Relaxed structures: Pm-3m SrTiO3(100) on Pnma PbBi2S4(001)

3 cells of SrTiO3(100) on 1 of PbBi2S4(001), with [010] along [010]; the film is strained by +4.6% and +0.4% in the plane and −1.2% along its normal. The learned potential PET-MAD placed the film on the substrate, for up to three pairs of terminations. DFT then relaxed up to 6 Å on each side of the interface, with the rest of the substrate held and the rest of the film rigid, and the same atoms of each slab alone.

The interface (16 Bi, 45 O, 8 Pb, 32 S, 15 Sr and 15 Ti atoms), relaxed in r2SCAN+rVV10:
131
Lattice="4.0817 0 0 0 11.7526 0 0 0 61.44" pbc="T T F"
S 1.02 11.451 6.968
S 3.063 3.12 7.221
Pb 1.024 8.902 8.173
Bi 3.062 0.795 8.369
Bi 1.026 4.331 8.73
S 3.059 6.433 8.682
S 3.061 9.724 9.929
S 1.018 1.959 10.301
Bi 3.064 6.978 11.341
S 1.022 5.214 11.445
Bi 1.02 10.943 11.76
Pb 3.061 2.912 12.307
S 1.02 8.674 13
S 3.061 0.205 13.192
S 3.061 6.081 14.258
S 1.02 2.798 14.45
Pb 3.061 8.789 15.143
Bi 1.02 5.085 15.777
Bi 3.061 1.201 15.941
S 1.02 11.126 16.029
S 1.02 7.811 17.177
S 3.061 3.942 17.536
S 3.061 0.627 18.684
Bi 1.02 10.552 18.773
Bi 3.061 6.668 18.937
Pb 1.02 2.964 19.57
S 3.061 8.954 20.263
S 1.02 5.671 20.455
S 1.02 11.547 21.521
S 3.061 3.078 21.713
Pb 1.02 8.84 22.406
Bi 3.061 0.791 23.04
Bi 1.02 4.675 23.204
S 3.061 6.503 23.292
S 3.061 9.818 24.44
S 1.02 1.934 24.799
S 1.02 5.25 25.947
Bi 3.061 7.077 26.035
Bi 1.02 10.961 26.2
Pb 3.061 2.912 26.833
S 1.02 8.674 27.526
S 3.061 0.205 27.718
S 3.061 6.081 28.785
S 1.02 2.798 28.976
Pb 3.061 8.789 29.669
Bi 3.003 1.573 30.456
Bi 1.007 5.101 30.456
S 1.114 11.607 31.529
S 0.914 7.765 31.581
S 3.018 3.756 31.957
Bi 3.32 7.669 33.67
Bi 2.273 11.631 33.874
S 0.689 1.708 34.609
S 0.891 5.95 34.612
S 0.822 9.601 34.718
Pb 2.662 3.775 35.325
O 0.82 3.807 36.953
Ti 0.579 1.748 37.204
O 2.839 1.905 37.193
O 2.86 5.698 37.201
Ti 0.581 5.837 37.202
Ti 0.534 9.664 37.238
O 0.717 7.714 37.314
O 2.856 9.682 37.305
O 0.744 11.649 37.279
Sr 2.631 7.723 39.045
Sr 2.676 11.617 39.048
O 0.742 1.945 39.07
Sr 2.688 3.793 39.065
O 0.8 5.66 39.071
O 0.809 9.7 39.119
Ti 0.837 1.839 41.02
O 2.717 1.848 41.01
Ti 0.592 5.746 41.011
O 2.828 5.762 41.002
O 0.756 7.712 40.991
Ti 0.591 9.667 41.011
O 2.827 9.677 41.024
O 0.725 11.656 40.998
O 0.731 3.807 41.056
O 0.724 1.846 42.933
Sr 2.764 3.804 42.933
O 0.724 5.763 42.933
Sr 2.764 7.722 42.933
O 0.724 9.681 42.933
Sr 2.764 11.639 42.933
Ti 0.724 1.846 44.861
O 2.764 1.846 44.861
O 0.724 3.804 44.861
Ti 0.724 5.763 44.861
O 2.764 5.763 44.861
O 0.724 7.722 44.861
Ti 0.724 9.681 44.861
O 2.764 9.681 44.861
O 0.724 11.639 44.861
O 0.724 1.846 46.79
Sr 2.764 3.804 46.79
O 0.724 5.763 46.79
Sr 2.764 7.722 46.79
O 0.724 9.681 46.79
Sr 2.764 11.639 46.79
Ti 0.724 1.846 48.718
O 2.764 1.846 48.718
O 0.724 3.804 48.718
Ti 0.724 5.763 48.718
O 2.764 5.763 48.718
O 0.724 7.722 48.718
Ti 0.724 9.681 48.718
O 2.764 9.681 48.718
O 0.724 11.639 48.718
O 0.681 1.845 50.626
Sr 2.822 3.805 50.567
O 0.681 5.762 50.626
Sr 2.822 7.722 50.567
O 0.681 9.68 50.626
Sr 2.822 11.64 50.567
Ti 0.85 1.844 52.61
O 2.722 1.843 52.565
O 0.723 3.804 52.553
Ti 0.85 5.762 52.61
O 2.722 5.76 52.565
O 0.723 7.721 52.553
Ti 0.85 9.679 52.61
O 2.722 9.678 52.565
O 0.723 11.639 52.553
Sr 2.924 3.802 54.246
Sr 2.924 7.72 54.246
Sr 2.924 11.637 54.246
O 0.621 1.844 54.475
O 0.621 5.762 54.475
O 0.621 9.679 54.475

The strained slab of Pm-3m SrTiO3(100) alone (45 O, 15 Sr and 15 Ti atoms), relaxed in r2SCAN+rVV10:
75
Lattice="4.0817 0 0 0 11.7526 0 0 0 30.72" pbc="T T F"
O 0.788 3.8 6.693
O 0.788 7.717 6.693
O 0.788 11.635 6.693
O 2.884 1.847 6.81
Ti 0.583 1.863 6.823
Ti 0.583 5.78 6.823
O 2.884 5.764 6.81
Ti 0.583 9.698 6.823
O 2.884 9.682 6.81
Sr 2.648 3.814 8.526
Sr 2.648 7.732 8.526
Sr 2.648 11.649 8.526
O 0.797 1.846 8.641
O 0.797 5.763 8.641
O 0.797 9.681 8.641
Ti 0.595 1.861 10.584
O 2.846 1.85 10.571
O 0.784 3.806 10.575
Ti 0.595 5.778 10.584
O 2.846 5.768 10.571
O 0.784 7.723 10.575
Ti 0.595 9.696 10.584
O 2.846 9.685 10.571
O 0.784 11.641 10.575
O 0.72 1.85 12.493
Sr 2.761 3.809 12.493
O 0.72 5.768 12.493
Sr 2.761 7.726 12.493
O 0.72 9.685 12.493
Sr 2.761 11.644 12.493
Ti 0.72 1.85 14.421
O 2.761 1.85 14.421
O 0.72 3.809 14.421
Ti 0.72 5.768 14.421
O 2.761 5.768 14.421
O 0.72 7.726 14.421
Ti 0.72 9.685 14.421
O 2.761 9.685 14.421
O 0.72 11.644 14.421
O 0.72 1.85 16.349
Sr 2.761 3.809 16.349
O 0.72 5.768 16.349
Sr 2.761 7.726 16.349
O 0.72 9.685 16.349
Sr 2.761 11.644 16.349
Ti 0.72 1.85 18.278
O 2.761 1.85 18.278
O 0.72 3.809 18.278
Ti 0.72 5.768 18.278
O 2.761 5.768 18.278
O 0.72 7.726 18.278
Ti 0.72 9.685 18.278
O 2.761 9.685 18.278
O 0.72 11.644 18.278
Sr 2.818 3.809 20.127
Sr 2.818 7.727 20.127
Sr 2.818 11.644 20.127
O 0.678 1.849 20.186
O 0.678 5.767 20.186
O 0.678 9.684 20.186
O 2.718 1.847 22.125
O 0.719 3.808 22.112
O 2.718 5.765 22.125
O 0.719 7.726 22.112
O 2.718 9.682 22.125
O 0.719 11.643 22.112
Ti 0.847 1.849 22.17
Ti 0.847 5.766 22.17
Ti 0.847 9.684 22.17
Sr 2.92 3.807 23.806
Sr 2.92 7.724 23.806
Sr 2.92 11.642 23.806
O 0.617 1.849 24.035
O 0.617 5.766 24.035
O 0.617 9.684 24.035

The interface (16 Bi, 45 O, 8 Pb, 32 S, 15 Sr and 15 Ti atoms), relaxed in r2SCAN+rVV10:
131
Lattice="4.0817 0 0 0 11.7526 0 0 0 60.48" pbc="T T F"
S 1.02 11.451 6.515
S 3.063 3.12 6.768
Pb 1.024 8.902 7.72
Bi 3.062 0.795 7.916
S 3.059 6.433 8.229
Bi 1.026 4.331 8.277
S 3.061 9.724 9.476
S 1.018 1.959 9.848
Bi 3.064 6.978 10.888
S 1.022 5.214 10.992
Bi 1.02 10.943 11.306
Pb 3.061 2.912 11.854
S 1.02 8.674 12.547
S 3.061 0.205 12.738
S 3.061 6.081 13.805
S 1.02 2.798 13.997
Pb 3.061 8.789 14.69
Bi 1.02 5.085 15.323
Bi 3.061 1.201 15.487
S 1.02 11.126 15.576
S 1.02 7.811 16.724
S 3.061 3.942 17.082
S 3.061 0.627 18.231
Bi 1.02 10.552 18.319
Bi 3.061 6.668 18.483
Pb 1.02 2.964 19.117
S 3.061 8.954 19.81
S 1.02 5.671 20.001
S 1.02 11.547 21.068
S 3.061 3.078 21.26
Pb 1.02 8.84 21.953
Bi 3.061 0.791 22.586
Bi 1.02 4.675 22.75
S 3.061 6.503 22.839
S 3.061 9.818 23.987
S 1.02 1.934 24.345
S 1.02 5.25 25.494
Bi 3.061 7.077 25.582
Bi 1.02 10.961 25.746
Pb 3.061 2.912 26.38
S 1.02 8.674 27.073
S 3.061 0.205 27.264
S 3.061 6.081 28.331
S 1.02 2.798 28.523
Pb 3.061 8.789 29.216
Bi 1.017 5.101 29.812
Bi 3.071 1.172 29.968
S 1.029 11.386 30.789
S 0.983 7.725 31.053
S 3.075 3.859 31.501
Bi 3.056 6.83 32.813
Pb 1.041 3.163 33.423
S 3.113 1.126 33.998
S 3.118 9.096 34.047
Bi 1.092 11.015 34.236
S 0.955 5.735 34.354
O 1.138 11.093 36.42
O 1.196 3.333 36.695
Sr 2.96 5.364 36.776
O 1.213 7.401 36.829
Sr 3.071 1.435 36.899
Sr 3.089 9.152 36.95
Ti 0.999 3.379 38.529
O 1.126 1.363 38.551
O 3.206 3.371 38.614
O 1.144 5.311 38.637
Ti 1.005 7.246 38.605
O 3.199 11.202 38.553
O 3.204 7.255 38.696
O 1.126 9.292 38.687
Ti 0.99 11.184 38.658
O 1.119 11.245 40.523
Sr 3.102 1.469 40.592
O 1.144 3.318 40.554
Sr 3.095 5.309 40.586
O 1.16 7.309 40.593
Sr 3.101 9.176 40.611
O 1.107 1.407 42.473
Ti 1.107 3.366 42.473
O 3.148 3.366 42.473
O 1.107 5.325 42.473
Ti 1.107 7.284 42.473
O 3.148 7.284 42.473
O 1.107 9.242 42.473
Ti 1.107 11.201 42.473
O 3.148 11.201 42.473
Sr 3.148 1.407 44.401
O 1.107 3.366 44.401
Sr 3.148 5.325 44.401
O 1.107 7.284 44.401
Sr 3.148 9.242 44.401
O 1.107 11.201 44.401
O 1.107 1.407 46.33
Ti 1.107 3.366 46.33
O 3.148 3.366 46.33
O 1.107 5.325 46.33
Ti 1.107 7.284 46.33
O 3.148 7.284 46.33
O 1.107 9.242 46.33
Ti 1.107 11.201 46.33
O 3.148 11.201 46.33
Sr 3.148 1.407 48.258
O 1.107 3.366 48.258
Sr 3.148 5.325 48.258
O 1.107 7.284 48.258
Sr 3.148 9.242 48.258
O 1.107 11.201 48.258
O 1.17 1.407 50.173
Ti 0.98 3.364 50.16
O 3.233 3.365 50.177
O 1.17 5.325 50.173
Ti 0.98 7.281 50.16
O 3.233 7.283 50.177
O 1.17 9.242 50.173
Ti 0.98 11.199 50.16
O 3.233 11.2 50.177
O 1.182 3.37 52.104
O 1.182 7.287 52.104
O 1.182 11.205 52.104
Sr 3.036 1.397 52.218
Sr 3.036 5.314 52.218
Sr 3.036 9.232 52.218
Ti 0.97 3.338 53.921
O 3.268 3.373 53.939
Ti 0.97 7.255 53.921
O 3.268 7.291 53.939
Ti 0.97 11.173 53.921
O 3.268 11.208 53.939
O 1.173 1.426 54.062
O 1.173 5.344 54.062
O 1.173 9.261 54.062

The strained slab of Pm-3m SrTiO3(100) alone (45 O, 15 Sr and 15 Ti atoms), relaxed in r2SCAN+rVV10:
75
Lattice="4.0817 0 0 0 11.7526 0 0 0 30.72" pbc="T T F"
O 1.237 3.444 6.68
O 1.237 7.362 6.68
O 1.237 11.279 6.68
Sr 3.038 1.482 6.915
Sr 3.038 5.4 6.915
Sr 3.038 9.317 6.915
O 1.148 1.484 8.607
Ti 1.024 3.441 8.551
O 3.228 3.442 8.597
O 1.148 5.402 8.607
Ti 1.024 7.359 8.551
O 3.228 7.36 8.597
O 1.148 9.319 8.607
Ti 1.024 11.276 8.551
O 3.228 11.277 8.597
O 1.183 3.444 10.53
O 1.183 7.361 10.53
O 1.183 11.279 10.53
Sr 3.134 1.484 10.593
Sr 3.134 5.402 10.594
Sr 3.134 9.319 10.593
O 1.145 1.485 12.444
Ti 1.145 3.444 12.444
O 3.186 3.444 12.444
O 1.145 5.403 12.444
Ti 1.145 7.361 12.444
O 3.186 7.361 12.444
O 1.145 9.32 12.444
Ti 1.145 11.279 12.444
O 3.186 11.279 12.444
Sr 3.186 1.485 14.372
O 1.145 3.444 14.372
Sr 3.186 5.403 14.372
O 1.145 7.361 14.372
Sr 3.186 9.32 14.372
O 1.145 11.279 14.372
O 1.145 1.485 16.3
Ti 1.145 3.444 16.3
O 3.186 3.444 16.3
O 1.145 5.403 16.3
Ti 1.145 7.361 16.3
O 3.186 7.361 16.3
O 1.145 9.32 16.3
Ti 1.145 11.279 16.3
O 3.186 11.279 16.3
Sr 3.186 1.485 18.229
O 1.145 3.444 18.229
Sr 3.186 5.403 18.229
O 1.145 7.361 18.229
Sr 3.186 9.32 18.229
O 1.145 11.279 18.229
O 1.209 1.485 20.144
Ti 1.018 3.442 20.13
O 3.272 3.443 20.147
O 1.209 5.403 20.144
Ti 1.018 7.359 20.13
O 3.272 7.361 20.147
O 1.209 9.32 20.144
Ti 1.018 11.277 20.13
O 3.272 11.278 20.147
O 1.22 3.447 22.074
O 1.22 7.365 22.074
O 1.22 11.283 22.074
Sr 3.075 1.474 22.189
Sr 3.075 5.392 22.189
Sr 3.075 9.309 22.189
Ti 1.008 3.416 23.891
O 3.307 3.451 23.91
Ti 1.008 7.333 23.891
O 3.307 7.368 23.91
Ti 1.008 11.251 23.891
O 3.307 11.286 23.91
O 1.212 1.504 24.033
O 1.212 5.421 24.033
O 1.212 9.339 24.033
